Relaxed surfaces of NiO (Fm-3m)

Miller indices refer to the conventional cell with roughly a = 4.2 Å. A slab's termination, or an adsorbate's site, needn't be the most stable one. Unless it was free, the lattice is the bulk crystal's, which may come from another functional.

A (100) slab (12 Ni and 12 O atoms), relaxed in r2SCAN+U:
24
Lattice="2.9599 0 0 0 5.9105 0 0 0 24.4366" pbc="T T F"
Ni 1.48 1.467 7.023
O 0 2.946 7
Ni 1.48 4.422 7.023
O 0 5.901 7
Ni 0 0.001 9.073
O 1.48 1.479 9.082
Ni 0 2.956 9.073
O 1.48 4.434 9.082
O 0 0.005 11.173
Ni 1.48 1.483 11.172
O 0 2.96 11.173
Ni 1.48 4.438 11.172
Ni 0 0.009 13.264
O 1.48 1.487 13.264
Ni 0 2.964 13.264
O 1.48 4.442 13.264
O 0 0.013 15.354
Ni 1.48 1.491 15.363
O 0 2.968 15.354
Ni 1.48 4.446 15.363
Ni 0 0.025 17.413
O 1.48 1.501 17.436
Ni 0 2.98 17.413
O 1.48 4.456 17.436
